Relaxed surfaces of NiMn3Cu2O8 (C2/m)

Miller indices refer to the conventional cell with roughly a = 10.1 Å, b = 5.8 Å, c = 6.6 Å, beta = 120.7°. A slab's termination, or an adsorbate's site, needn't be the most stable one. Unless it was free, the lattice is the bulk crystal's, which may come from another functional.

A (001) slab with CO added as an adsorbate (1 C, 4 Cu, 6 Mn, 2 Ni and 17 O atoms, net moment 14 μB), relaxed in r2SCAN+U with the first 9 atoms held:
30
Lattice="5.7925 0 0 -2.8962 5.0514 0 0 0 25.6082" pbc="T T F"
Cu 2.801 4.842 6.456
O -0.104 1.325 7.741
O -1.644 3.994 7.718
O 1.44 3.997 7.717
O 2.793 1.429 7.782
Ni -0.101 3.113 8.676
Mn 2.794 3.114 8.737
Mn 1.363 0.563 8.754
Mn 4.224 0.563 8.754
O 1.405 2.226 9.74
O 4.182 2.226 9.74
O 2.793 4.776 9.711
O -0.102 4.863 9.692
Cu 1.362 2.267 11.553
Cu 4.228 2.267 11.553
O 1.3 2.323 13.367
O 4.294 2.324 13.366
O -0.099 4.761 13.41
O 2.797 4.836 13.368
Mn -1.533 3.997 14.332
Mn 1.334 3.997 14.332
Mn -0.099 1.44 14.355
Ni 2.797 1.446 14.468
O -0.099 3.129 15.302
O 1.222 0.539 15.381
O 4.372 0.539 15.381
O 2.797 3.277 15.357
Cu 2.795 4.751 16.79
C 2.795 4.771 18.536
O 2.794 4.782 19.674

A (001) slab with H2O added as an adsorbate (4 Cu, 2 H, 6 Mn, 2 Ni and 17 O atoms, net moment 16 μB), relaxed in r2SCAN+U with the first 9 atoms held:
31
Lattice="5.7925 0 0 -2.8962 5.0514 0 0 0 25.6082" pbc="T T F"
Cu 2.801 4.842 6.456
O -0.104 1.325 7.741
O -1.644 3.994 7.718
O 1.44 3.997 7.717
O 2.793 1.429 7.782
Ni -0.101 3.113 8.676
Mn 2.794 3.114 8.737
Mn 1.363 0.563 8.754
Mn 4.224 0.563 8.754
O 1.407 2.222 9.746
O 4.183 2.226 9.736
O 2.793 4.776 9.71
O -0.102 4.864 9.692
Cu 4.244 2.224 11.544
Cu 1.383 2.174 11.563
O 3.033 4.798 13.27
O 1.324 2.196 13.39
O 4.33 2.217 13.355
O -0.092 4.612 13.423
Mn -0.063 1.278 14.307
Mn -1.516 3.899 14.312
Mn 1.386 3.893 14.308
Ni 2.83 1.334 14.44
O 4.391 0.458 15.315
O 1.283 0.414 15.385
O 2.85 3.2 15.402
O -0.212 2.872 15.474
H -0.437 2.582 16.377
Cu 2.897 4.615 16.726
O -0.178 0.777 18.02
H 0.637 0.909 18.518

A (001) slab with H2O added as an adsorbate (4 Cu, 2 H, 6 Mn, 2 Ni and 17 O atoms, net moment 14 μB), relaxed in r2SCAN+U with the first 9 atoms held:
31
Lattice="5.7925 0 0 -2.8962 5.0514 0 0 0 25.6082" pbc="T T F"
Cu 2.801 4.842 6.456
O -0.104 1.325 7.741
O -1.644 3.994 7.718
O 1.44 3.997 7.717
O 2.793 1.429 7.782
Ni -0.101 3.113 8.676
Mn 2.794 3.114 8.737
Mn 1.363 0.563 8.754
Mn 4.224 0.563 8.754
O 1.405 2.225 9.74
O 4.183 2.225 9.74
O 2.793 4.776 9.711
O -0.102 4.864 9.693
Cu 1.362 2.217 11.554
Cu 4.255 2.213 11.553
O 1.321 2.188 13.369
O 4.326 2.187 13.367
O -0.072 4.574 13.403
O 2.822 4.662 13.394
Mn -0.073 1.271 14.367
Ni 2.822 1.279 14.411
Mn -1.5 3.841 14.353
Mn 1.352 3.841 14.355
O -0.074 2.969 15.335
O 1.276 0.409 15.357
O 4.368 0.415 15.361
O 2.827 3.068 15.396
Cu 2.819 4.203 16.848
H 4.922 1.184 17.497
H 0.629 1.204 17.744
O -0.174 0.719 17.993

A (001) slab (4 Cu, 6 Mn, 2 Ni and 16 O atoms, net moment 14 μB), relaxed in r2SCAN+U with the first 9 atoms held:
28
Lattice="5.7925 0 0 -2.8962 5.0514 0 0 0 25.6082" pbc="T T F"
Cu 2.801 4.842 6.456
O -0.104 1.325 7.741
O -1.644 3.994 7.718
O 1.44 3.997 7.717
O 2.793 1.429 7.782
Ni -0.101 3.113 8.676
Mn 2.794 3.114 8.737
Mn 1.363 0.563 8.754
Mn 4.224 0.563 8.754
O 1.405 2.225 9.74
O 4.183 2.225 9.74
O 2.793 4.776 9.711
O -0.102 4.864 9.692
Cu 1.353 2.21 11.553
Cu 4.249 2.21 11.553
O 1.3 2.195 13.366
O 4.315 2.196 13.366
O -0.089 4.607 13.416
O 2.809 4.695 13.396
Mn -0.089 1.305 14.37
Ni 2.807 1.307 14.431
Mn -1.519 3.856 14.353
Mn 1.342 3.856 14.352
O -0.088 2.991 15.325
O 1.264 0.424 15.389
O 4.35 0.426 15.389
O 2.809 3.093 15.365
Cu 2.799 4.625 16.652
